Relaxed structures from a DFT study of the gas-phase abstraction BCl3 + CH3 → BCl2 + CH3Cl

They can include metastable forms and fragments. Learned potentials proposed many of the starting structures.

A free molecule (1 B and 2 Cl atoms, doublet), relaxed in ωB97X-D3(BJ):
3
pbc="F F F"
Cl -0.998 -0.508 1.074
B 0.435 0.052 0.298
Cl 0.563 0.457 -1.372
